Relaxed structures from a DFT study of an ordered monolayer of the phosphonic acid C11H23O3P (R-PO(OH)2 → RPO3H* + ½ H2, R = undec-10-enyl) on bare Mo(110)

They can include metastable forms, forms that only their symmetry keeps from distorting, and reference structures, such as a clean host or a free molecule. Many lattices were held, and may come from another functional. Learned potentials proposed many of the starting structures, and made any amorphous part.

A slab (11 C, 22 H, 12 Mo, 3 O and 1 P atoms), relaxed in rev-vdW-DF2 with the first 6 atoms held:
49
Lattice="0.9076 5.1342 0 -3.6304 2.5671 0 0 0 42" pbc="T T F"
Mo -1.815 1.284 1
Mo -2.723 3.851 1
Mo 0 3.851 1
Mo 0 0 3.223
Mo -0.908 2.567 3.223
Mo -1.815 5.134 3.223
Mo 0.001 3.855 5.446
Mo -0.908 6.416 5.438
Mo -2.721 3.851 5.458
Mo -3.627 2.566 7.599
Mo -0.904 2.559 7.601
Mo -1.828 5.134 7.651
O -1.045 2.52 9.809
O -1.858 4.959 9.84
H -0.587 1.072 10.039
O -3.509 2.899 9.965
P -2.059 3.533 10.336
C -2.005 3.491 12.139
H 0.16 3.671 12.174
H -2.127 2.426 12.413
H -2.892 4.021 12.533
H -0.692 5.156 12.591
C -0.711 4.059 12.736
C -0.582 3.715 14.221
H -0.612 2.613 14.337
H -2.057 6.447 14.333
H -0.193 0.22 14.794
H -1.469 4.093 14.766
C 0.686 4.25 14.883
H -2.849 5.315 16.436
C -2.827 6.42 16.354
H -1.581 1.475 16.478
H -0.089 4.21 16.904
C -2.475 1.818 17.035
H -2.463 2.925 16.968
C -1.447 6.534 18.5
H -0.204 1.631 18.648
H -1.434 5.427 18.567
H -1.12 3.068 19.117
H -2.35 6.855 19.053
C -1.112 1.962 19.189
C -1.006 1.557 20.667
H -0.065 5.584 20.729
H -2.455 4.416 20.905
H -1.917 1.875 21.205
C 0.205 2.132 21.337
C 0.18 2.963 22.384
H -0.765 3.272 22.842
H -2.534 5.927 22.826

A slab (11 C, 22 H, 12 Mo, 3 O and 1 P atoms), relaxed in rev-vdW-DF2 with the first 6 atoms held:
49
Lattice="0.9076 5.1342 0 -3.6304 2.5671 0 0 0 42" pbc="T T F"
Mo -1.815 1.284 1
Mo -2.723 3.851 1
Mo 0 3.851 1
Mo 0 0 3.223
Mo -0.908 2.567 3.223
Mo -1.815 5.134 3.223
Mo -2.719 3.859 5.444
Mo -0.913 6.407 5.443
Mo 0.001 3.85 5.466
Mo -0.885 2.564 7.549
Mo 0.876 5.139 7.568
Mo -1.799 5.154 7.721
O -2.336 6.565 9.532
O -1.248 3.572 9.593
P 0.087 3.556 10.39
H -2.64 4.13 10.403
O -3.252 4.682 10.991
H -0.361 5.601 11.44
C -0.133 4.596 11.834
H -2.564 2.344 12.256
H -1.044 4.236 12.347
C -2.58 7.217 12.805
H -2.409 6.217 13.244
H -0.265 1.53 13.449
C -0.104 0.54 13.915
H -1.649 3.416 14.416
H -0.141 5.424 14.438
C -2.603 3.204 14.937
H -2.461 2.222 15.431
H -2.987 5.258 15.497
C -2.852 4.278 15.996
H -0.182 1.502 16.507
H -0.782 4.62 16.534
C -1.74 4.391 17.04
H -1.593 3.409 17.53
H -2.214 6.425 17.62
C -2.025 5.448 18.107
H -0.89 0.822 18.644
H -2.964 5.189 18.633
C -0.907 5.6 19.138
H -0.663 4.607 19.56
H -2.443 2.418 19.884
C -1.292 6.549 20.28
H -2.229 6.159 20.728
C -1.166 1.533 21.36
H -0.698 0.596 21.689
H -1.266 3.629 21.673
C -0.81 2.675 21.958
H -0.077 2.697 22.767

A slab (11 C, 22 H, 12 Mo, 3 O and 1 P atoms), relaxed in rev-vdW-DF2 with the first 6 atoms held:
49
Lattice="0.9076 5.1342 0 -3.6304 2.5671 0 0 0 42" pbc="T T F"
Mo -1.815 1.284 1
Mo -2.723 3.851 1
Mo 0 3.851 1
Mo 0 0 3.223
Mo -0.908 2.567 3.223
Mo -1.815 5.134 3.223
Mo -0.002 3.848 5.423
Mo -2.724 3.851 5.463
Mo -0.907 6.417 5.465
Mo -1.821 5.13 7.535
Mo 0.886 5.135 7.649
Mo -0.889 2.57 7.674
O -1.019 2.796 9.793
O -2.653 7.578 9.807
H -0.319 5.468 10.522
P -2.23 2.29 10.583
O -1.122 5.906 10.993
H -2.685 4.242 11.764
C -2.439 3.221 12.103
H -0.327 3.527 12.482
H -3.334 2.82 12.612
C -1.237 3.262 13.051
H -1.059 2.259 13.482
H -1.613 5.279 13.701
C -1.463 4.285 14.166
H -2.411 4.049 14.689
H 0.624 4.581 14.674
C -0.333 4.368 15.19
H -0.196 3.383 15.678
H -1.632 1.284 15.76
C -0.583 5.437 16.255
H -3.053 3.22 16.794
H -1.543 5.222 16.766
C -0.38 0.418 17.299
H 0.679 4.57 17.788
H -0.856 2.451 17.881
C -0.668 1.473 18.367
H -1.609 1.212 18.89
H -2.258 4.545 18.91
C -3.184 4.191 19.402
H -2.943 3.198 19.826
H -0.179 3.579 20.144
C 0.06 2.575 20.542
H -0.879 2.189 20.989
C -2.537 5.26 21.624
H -2.633 7.356 21.938
H -2.071 4.322 21.953
C -2.181 6.4 22.223
H -1.447 6.421 23.032

A slab (22 C, 44 H, 28 Mo, 6 O and 2 P atoms), relaxed in rev-vdW-DF2 with the first 14 atoms held:
102
Lattice="4.538 10.2683 0 -3.6304 2.5671 0 0 0 42" pbc="T T F"
Mo -1.815 1.284 1
Mo -2.723 3.851 1
Mo 0 3.851 1
Mo -0.908 6.418 1
Mo 1.815 6.418 1
Mo 0.908 8.985 1
Mo 3.63 8.985 1
Mo 0 0 3.223
Mo -0.908 2.567 3.223
Mo -1.815 5.134 3.223
Mo 0.908 5.134 3.223
Mo 0 7.701 3.223
Mo 2.723 7.701 3.223
Mo 1.815 10.268 3.223
Mo -1.811 1.281 5.442
Mo -0.914 6.422 5.421
Mo -2.722 3.849 5.469
Mo 0.005 3.861 5.469
Mo 1.807 6.414 5.474
Mo 0.907 8.983 5.471
Mo 3.633 8.983 5.452
Mo 0.906 5.137 7.541
Mo -0.906 2.544 7.608
Mo -3.619 2.573 7.604
Mo 2.739 7.708 7.619
Mo 1.812 10.26 7.609
Mo -1.813 5.159 7.691
Mo -0.019 7.694 7.703
O -1.028 2.486 9.798
O -1.818 4.938 9.844
O 2.744 7.884 9.841
O 0.179 7.812 9.873
O 1.549 10.068 9.988
H 0.597 10.465 10.047
H -0.51 1.127 10.119
O -3.463 2.911 10.121
P -1.987 3.525 10.384
P 1.445 8.486 10.376
H 0.451 3.733 11.832
C -1.695 3.565 12.162
H -0.351 5.263 12.171
C 1.488 8.459 12.182
H 3.626 8.819 12.261
H -1.742 2.522 12.526
C -0.326 4.198 12.468
H 1.49 7.393 12.473
H 2.648 10.264 12.478
H 0.54 8.891 12.554
H -2.511 4.118 12.658
C 2.708 9.194 12.752
H -1.439 6.796 13.646
C 0.052 4.06 13.943
H 1.392 5.756 14.036
H 0.061 2.987 14.221
H 1.374 11.883 14.208
C 1.408 4.677 14.287
C 2.865 9.057 14.267
H -0.429 0.544 14.489
H 2.889 7.984 14.54
H -0.733 4.522 14.573
H 1.981 9.483 14.782
C 4.141 9.738 14.761
H 0.297 7.228 15.509
C 1.781 4.507 15.76
H -0.502 8.762 15.871
H -1.844 5.995 16.013
H -1.619 2.129 16.073
C -0.499 7.684 16.129
C 0.777 12.175 16.26
H -2.477 3.64 16.389
H 0.991 4.957 16.392
H 0.802 11.103 16.537
C -2.444 2.568 16.669
H 3.571 10.051 16.834
H 1.995 7.708 17.384
C -0.152 7.523 17.609
H 1.175 9.232 17.738
H 0.027 2.67 17.901
H -0.13 6.446 17.868
C 1.185 8.155 17.993
C -2.111 2.445 18.155
H -0.821 4.185 18.225
H -0.96 7.962 18.226
H 2.469 11.645 18.443
C -0.784 3.116 18.511
H -2.927 2.89 18.755
H 0.081 10.747 19.285
C 1.517 7.987 19.483
H -1.86 5.764 19.743
H 1.5 6.904 19.719
C 2.851 8.557 19.855
C -0.417 3.002 19.997
H 0.727 8.453 20.1
H -0.41 1.928 20.268
C 0.92 3.605 20.307
H -1.197 3.478 20.619
C 3.061 9.472 20.806
H 4.065 9.835 21.038
C 1.14 4.588 21.185
H 2.144 4.981 21.365
H 2.236 9.879 21.399
H 0.324 5.027 21.767

A slab (22 C, 44 H, 28 Mo, 6 O and 2 P atoms), relaxed in rev-vdW-DF2 with the first 14 atoms held:
102
Lattice="-9.076 2.5671 0 -0.9076 -5.1342 0 0 0 42" pbc="T T F"
Mo -2.723 -3.851 1
Mo -9.076 -1.284 1
Mo -6.353 -1.284 1
Mo -3.63 -1.284 1
Mo -0.908 -1.284 1
Mo -7.261 1.283 1
Mo -4.538 1.284 1
Mo -7.261 -2.567 3.223
Mo -4.538 -2.567 3.223
Mo -1.815 -2.567 3.223
Mo -8.168 0 3.223
Mo -5.446 0 3.223
Mo -2.723 0 3.223
Mo 0 0 3.223
Mo -9.104 -1.286 5.439
Mo -6.327 -1.284 5.443
Mo -7.259 1.286 5.447
Mo -2.729 -3.852 5.483
Mo -3.624 -1.289 5.48
Mo -0.926 -1.268 5.451
Mo -4.519 1.268 5.471
Mo -7.241 -2.591 7.544
Mo -8.174 0.01 7.497
Mo -9.954 -2.543 7.625
Mo -4.585 -2.528 7.646
Mo -5.466 -0.032 7.649
Mo -1.778 -2.585 7.659
Mo -2.71 0.014 7.693
O -8.611 -2.643 9.449
O -6.961 0.023 9.441
O -1.737 -2.927 9.869
O -2.629 0.27 9.943
H -3.842 -1.496 10.075
O -4.209 -2.421 10.161
P -7.468 1.213 10.298
P -3.03 -3.521 10.457
H -0.449 -2.203 10.563
H -6.284 -3.179 10.986
O -8.768 0.792 11.094
C -6.258 1.609 11.556
H -8.07 -1.606 12.032
H -5.973 0.668 12.061
C -2.82 -3.61 12.245
H -1.757 -1.712 12.284
H -2.001 -4.34 12.389
C -7.599 -2.453 12.564
H -5.672 -1.508 12.633
H -3.729 -4.062 12.681
C -2.469 -2.271 12.913
H -3.377 -1.645 12.989
H -8.362 -2.866 13.251
C -6.39 -1.949 13.352
H -5.863 -2.808 13.812
H -7.293 -0.087 14.008
H -0.999 -3.172 14.211
H -0.603 -0.702 14.233
C -1.846 -2.464 14.297
H -4.809 0.086 14.329
C -6.712 -0.926 14.44
C -1.342 -1.162 14.918
H -2.577 -2.945 14.977
H -2.176 -0.438 14.999
C -5.443 -0.393 15.103
H -7.367 -1.388 15.205
H -4.847 -1.246 15.485
H -6.3 1.442 15.878
H -4.703 -3.507 15.984
H -8.956 0.473 16.212
C -5.676 0.601 16.239
H -9.372 -2.207 16.271
C -0.705 -1.361 16.293
C -4.363 1.142 16.804
C -0.176 -0.071 16.921
H -1.894 -4.452 16.951
H -1.445 -1.818 16.977
H -6.26 0.114 17.045
H -3.732 0.299 17.146
H -3.59 -1.982 17.525
H -6.09 -2.163 17.627
C -5.434 -2.995 17.949
H -8.248 -1.156 18.345
H -7.904 1.521 18.308
C -8.702 2.289 18.332
C -4.085 -2.431 18.411
H -3.428 -3.255 18.748
H -5.946 -3.476 18.803
H -0.778 -3.362 18.99
C -9.064 -1.569 18.971
H -0.424 -0.694 18.976
H -4.964 -0.625 19.338
C -4.194 -1.395 19.49
H -7.735 -2.55 20.361
C -8.551 -1.801 20.4
H -7.237 -0.026 20.53
C -3.436 -1.343 20.589
H -2.661 -2.09 20.786
H -9.355 -2.244 21.012
C -8.047 -0.552 21.055
H -3.563 -0.554 21.334
C -8.511 -0.046 22.2
H -8.103 0.869 22.633
H -9.312 -0.542 22.756

A slab (22 C, 44 H, 28 Mo, 6 O and 2 P atoms), relaxed in rev-vdW-DF2 with the first 14 atoms held:
102
Lattice="4.538 10.2683 0 -3.6304 2.5671 0 0 0 42" pbc="T T F"
Mo -1.815 1.284 1
Mo -2.723 3.851 1
Mo 0 3.851 1
Mo -0.908 6.418 1
Mo 1.815 6.418 1
Mo 0.908 8.985 1
Mo 3.63 8.985 1
Mo 0 0 3.223
Mo -0.908 2.567 3.223
Mo -1.815 5.134 3.223
Mo 0.908 5.134 3.223
Mo 0 7.701 3.223
Mo 2.723 7.701 3.223
Mo 1.815 10.268 3.223
Mo 1.824 6.416 5.414
Mo -2.718 3.856 5.471
Mo -0.01 3.851 5.479
Mo -0.916 6.417 5.469
Mo 0.913 8.975 5.466
Mo 3.633 8.982 5.47
Mo 2.71 11.547 5.452
Mo 0 7.717 7.537
Mo -0.937 2.59 7.572
Mo 0.926 5.153 7.571
Mo 1.844 10.305 7.623
Mo 0.912 12.799 7.619
Mo 2.751 7.659 7.658
Mo -1.815 5.165 7.758
O -0.26 5.168 9.487
O 2.969 10.284 9.529
O 0.267 2.627 9.602
O 3.03 7.74 9.887
P -0.121 3.915 10.385
P 2.745 9.118 10.53
H -2.28 4.004 10.557
H 0.53 9.529 10.551
O -1.514 3.702 11.13
H -1.565 6.819 11.101
O 1.289 9.133 11.129
H 1.223 11.996 11.506
C 1.107 4.218 11.655
H 0.802 6.364 11.78
C 3.834 9.386 11.932
H -1.104 1.25 12.033
H 1.148 3.329 12.309
C 0.908 5.505 12.466
H 0.167 11.06 12.579
C 3.527 10.662 12.726
H -0.617 8.42 12.8
H -0.028 5.436 13.051
H -2.587 3.36 13.232
H 2.547 10.558 13.227
C 2.093 5.748 13.405
H 1.722 7.866 13.664
C 0.079 0.69 13.757
H -0.406 2.798 13.919
H -1.384 7.423 14.044
C 1.924 6.979 14.296
H 1.1 12.656 14.432
H 0.408 9.943 14.546
C -0.178 1.946 14.589
H -1.73 5.042 14.842
H 1.026 6.854 14.933
H -1.084 1.807 15.21
C 3.141 7.244 15.184
C 1.01 2.304 15.481
H 2.741 9.351 15.484
H 0.505 4.396 15.73
H -0.282 8.915 15.8
H -2.364 4.004 16.117
C 2.985 8.46 16.096
H 1.464 11.475 16.284
C 0.781 3.53 16.363
H -0.769 6.647 16.545
H 2.11 8.309 16.758
C 0.59 11.318 16.947
H -0.092 3.351 17.022
C -1.633 6.457 17.214
H -0.718 0.588 17.253
H 1.455 5.965 17.495
H 0.837 10.431 17.56
H -1.345 5.588 17.835
C 4.056 9.963 17.862
H -2.005 2.683 18.044
C 1.781 5.107 18.113
H 0.23 8.212 18.157
H 3.187 9.813 18.529
C -2.872 2.541 18.722
H 0.955 4.906 18.821
C -0.588 8.065 18.894
H 0.362 2.124 19.078
H 2.488 7.622 19.161
H 1.901 11.929 19.346
H -0.269 7.234 19.548
C -3.026 3.751 19.593
C 2.886 6.752 19.701
C -2.919 3.752 20.924
C -0.439 9.45 20.995
H 0.572 2.096 21.509
H -2.687 2.835 21.473
H 3.058 7.832 21.519
H -0.042 8.612 21.574

A slab (11 C, 22 H, 16 Mo, 3 O and 1 P atoms), relaxed in rev-vdW-DF2 with the first 8 atoms held:
53
Lattice="-5.4456 0 0 -0.9076 -5.1342 0 0 0 42" pbc="T T F"
Mo -5.446 -3.851 1
Mo -2.723 -3.851 1
Mo -3.63 -1.284 1
Mo -0.908 -1.284 1
Mo -4.538 -2.567 3.223
Mo -1.815 -2.567 3.223
Mo -2.723 0 3.223
Mo 0 0 3.223
Mo -5.445 -3.854 5.465
Mo -2.723 -3.85 5.452
Mo -3.637 -1.29 5.454
Mo -0.897 -1.272 5.451
Mo -4.545 -2.582 7.636
Mo -1.813 -2.54 7.581
Mo -2.716 -0.032 7.604
Mo -0.01 -0.001 7.638
O -4.034 -4.002 9.474
O -1.488 -3.662 9.501
H -3.283 -1.495 9.959
P -2.802 -3.546 10.313
O -3.079 -2.047 10.786
H -0.742 -1.085 11.087
H -6.024 -5.048 11.862
C -2.67 -4.452 11.862
C -0.666 -0.388 11.94
H -3.658 -4.913 12.031
H -5.364 -3.009 12.616
H -2.529 -3.697 12.654
H -1.839 -1.545 13.325
C -0.807 -1.147 13.261
H -4.23 -1.912 13.405
C -5.267 -2.295 13.457
H -0.711 -0.435 14.105
H -4.623 -4.92 14.226
H -1.083 -3.392 14.834
C -5.486 -3.015 14.79
C -4.524 -4.175 15.038
H -3.48 -3.804 14.981
H -5.402 -2.286 15.619
H -2.968 -1.638 15.834
C -4.735 -4.863 16.386
H -4.866 -0.11 16.447
C -2.854 -0.88 16.633
H -1.812 -0.512 16.552
H -4.64 -4.118 17.197
H -2.207 -3.515 17.451
C -3.047 -1.545 18.003
H -4.104 -1.873 18.083
C -2.14 -2.721 18.208
H -2.885 -0.803 18.805
C -1.266 -2.859 19.209
H -6.077 -3.743 19.299
H -1.162 -2.093 19.984

A slab (11 C, 22 H, 16 Mo, 3 O and 1 P atoms), relaxed in rev-vdW-DF2 with the first 8 atoms held:
53
Lattice="-5.4456 0 0 -0.9076 -5.1342 0 0 0 42" pbc="T T F"
Mo -5.446 -3.851 1
Mo -2.723 -3.851 1
Mo -3.63 -1.284 1
Mo -0.908 -1.284 1
Mo -4.538 -2.567 3.223
Mo -1.815 -2.567 3.223
Mo -2.723 0 3.223
Mo 0 0 3.223
Mo -2.706 -3.845 5.445
Mo -5.42 -3.867 5.463
Mo -3.643 -1.267 5.47
Mo -0.92 -1.269 5.464
Mo -1.823 -2.618 7.537
Mo -4.507 -2.577 7.603
Mo -0.082 -0.028 7.636
Mo -3.619 -5.119 7.715
O -5.12 -1.342 9.46
O -2.848 -0.201 9.835
H -3.207 -3.207 10.059
P -3.907 -1.145 10.426
O -3.323 -2.573 10.826
H -5.87 -3.669 11.288
H -1.789 -4.69 11.754
C -6.207 -4.405 12.041
C -4.397 -0.512 12.031
H -3.438 -0.285 12.532
H -4.86 -1.339 12.594
H -1.544 -1.849 12.864
C -0.737 -3.776 13.439
H -2.742 -2.963 13.509
H -5.148 -3.437 13.651
C -1.701 -2.612 13.651
H -0.947 -4.559 14.194
H -2.331 -0.023 14.515
C -1.553 -1.975 15.034
H -3.551 -1.148 15.121
H -0.509 -1.627 15.166
C -2.507 -0.807 15.276
H -1.709 -2.745 15.815
H -4.073 -3.374 16.153
H -5.297 -4.508 16.733
C -2.382 -0.192 16.669
H -2.251 -4.973 16.826
C -4.257 -4.167 16.904
H -2.55 -0.976 17.432
H -4.937 -1.568 17.808
C -4.145 -3.57 18.314
H -3.094 -3.257 18.474
C -5.054 -2.396 18.521
H -4.362 -4.349 19.068
C -0.538 -2.298 19.476
H -1.171 -1.413 19.571
H -0.692 -3.099 20.206

A slab (11 C, 22 H, 16 Mo, 3 O and 1 P atoms), relaxed in rev-vdW-DF2 with the first 8 atoms held:
53
Lattice="-5.4456 0 0 -0.9076 -5.1342 0 0 0 42" pbc="T T F"
Mo -5.446 -3.851 1
Mo -2.723 -3.851 1
Mo -3.63 -1.284 1
Mo -0.908 -1.284 1
Mo -4.538 -2.567 3.223
Mo -1.815 -2.567 3.223
Mo -2.723 0 3.223
Mo 0 0 3.223
Mo -0.922 -1.285 5.439
Mo -5.433 -3.865 5.473
Mo -2.706 -3.862 5.463
Mo -3.658 -1.264 5.466
Mo -1.796 -2.514 7.539
Mo -3.523 -5.11 7.622
Mo -4.591 -2.543 7.599
Mo -0.014 -0.015 7.745
O -3.941 -3.749 9.39
O -6.149 -4.982 9.9
H -5.749 -1.95 10.244
P -5.064 -4.041 10.439
O -5.653 -2.649 10.95
H -2.836 -0.502 11.543
H -2.618 -3.338 11.721
C -4.267 -4.727 11.896
C -3.287 -3.72 12.513
H -5.043 -5.051 12.612
H -3.858 -2.851 12.887
H -1.825 -5.132 13.273
H -0.907 -2.775 13.398
C -2.43 -4.282 13.649
C -1.52 -3.192 14.219
H -3.075 -4.695 14.449
H -2.151 -2.353 14.573
H -5.414 -4.478 15.028
H -4.558 -2.11 15.01
C -6.05 -3.633 15.359
C -5.166 -2.488 15.856
H -1.212 -4.025 16.199
H -0.364 -1.64 16.159
H -2.76 -1.332 16.604
H -3.6 -3.714 16.713
C -4.239 -2.861 17.012
C -3.354 -1.699 17.465
H -3.986 -0.85 17.785
H -4.838 -3.219 17.872
H -0.873 -0.542 18.197
H -1.804 -2.951 18.284
C -2.406 -2.079 18.61
C -1.487 -0.964 19.005
H -2.991 -2.415 19.484
C -1.373 -0.453 20.234
H -1.591 -4.769 20.454
H -1.968 -0.838 21.067

A slab (11 C, 22 H, 16 Mo, 3 O and 1 P atoms), relaxed in rev-vdW-DF2 with the first 8 atoms held:
53
Lattice="3.6304 5.1342 0 -3.6304 2.5671 0 0 0 42" pbc="T T F"
Mo -1.815 1.284 1
Mo 0.908 1.284 1
Mo 0 3.851 1
Mo 2.723 3.851 1
Mo 0 0 3.223
Mo -0.908 2.567 3.223
Mo 1.815 2.567 3.223
Mo 0.908 5.134 3.223
Mo -2.721 3.849 5.42
Mo 0.009 3.849 5.471
Mo 2.718 3.85 5.477
Mo 1.805 6.417 5.471
Mo 1.8 2.55 7.579
Mo -3.609 2.56 7.574
Mo -0.91 2.573 7.553
Mo 0.912 5.15 7.764
O 2.424 5.125 9.486
O -0.698 5.156 9.638
P 2.536 3.883 10.404
H 0.375 4.021 10.569
O 1.135 3.694 11.138
H 1.094 6.681 11.147
H -0.042 1.213 11.653
C 0.128 6.752 11.681
C 0.017 0.4 12.4
H 0.091 5.908 12.393
H -1.487 3.208 12.684
H 2.716 5.569 12.994
C -2.403 3.205 13.308
H 1.004 2.783 13.402
H -2.293 2.352 14.007
C 1.15 1.941 14.102
H -0.336 4.739 14.312
H 0.255 1.923 14.754
H 2.259 4.356 14.982
C -1.238 4.764 14.956
C 2.346 3.525 15.711
H -1.109 3.935 15.678
H 0.849 6.311 15.993
H 1.423 3.567 16.321
C -0.071 6.333 16.609
H -0.303 0.781 16.652
H 0.023 5.499 17.331
C 3.491 5.089 17.371
H -1.633 2.771 17.514
H 2.611 5.087 18.04
H 0.884 2.451 18.183
C -2.508 2.82 18.194
C 1.085 1.6 18.85
H -2.351 2.036 18.955
C 1.261 1.833 20.153
H 1.213 2.843 20.565
H -2.17 3.585 20.854
